Relaxed surfaces of TcPO5 (P4/n)

Miller indices refer to the conventional cell with roughly a = 6.0 Å, c = 4.6 Å. A slab's termination, or an adsorbate's site, needn't be the most stable one. Unless it was free, the lattice is the bulk crystal's, which may come from another functional.

A (001) slab (30 O, 6 P and 6 Tc atoms), relaxed in r2SCAN with the first 18 atoms held:
42
Lattice="6.0128 0 0 0 6.0128 0 0 0 30.0279" pbc="T T F"
Tc 4.51 4.51 11.735
O 1.503 1.503 11.944
O 4.51 4.51 13.36
Tc 1.503 1.503 13.569
O 5.678 1.066 14.119
O 3.341 1.941 14.119
O 1.066 3.341 14.119
O 1.941 5.678 14.119
P 4.51 1.503 15.014
P 1.503 4.51 15.014
O 4.072 0.335 15.909
O 4.947 2.672 15.909
O 2.672 4.072 15.909
O 0.335 4.947 15.909
Tc 4.51 4.51 16.459
O 1.503 1.503 16.667
O 4.51 4.51 18.084
Tc 1.503 1.503 18.293
O 1.503 1.503 7.212
Tc 1.503 1.503 8.83
O 5.675 1.049 9.382
O 3.344 1.957 9.382
O 1.049 3.344 9.382
O 1.957 5.675 9.382
P 4.51 1.503 10.272
P 1.503 4.51 10.272
O 4.069 0.332 11.166
O 4.95 2.675 11.166
O 2.675 4.069 11.166
O 0.332 4.95 11.166
O 5.681 1.063 18.862
O 3.338 1.944 18.862
O 1.063 3.338 18.862
O 1.944 5.681 18.862
P 4.51 1.503 19.756
P 1.503 4.51 19.756
O 4.056 0.338 20.646
O 4.964 2.669 20.646
O 2.669 4.056 20.646
O 0.338 4.964 20.646
Tc 4.51 4.51 21.198
O 4.51 4.51 22.816
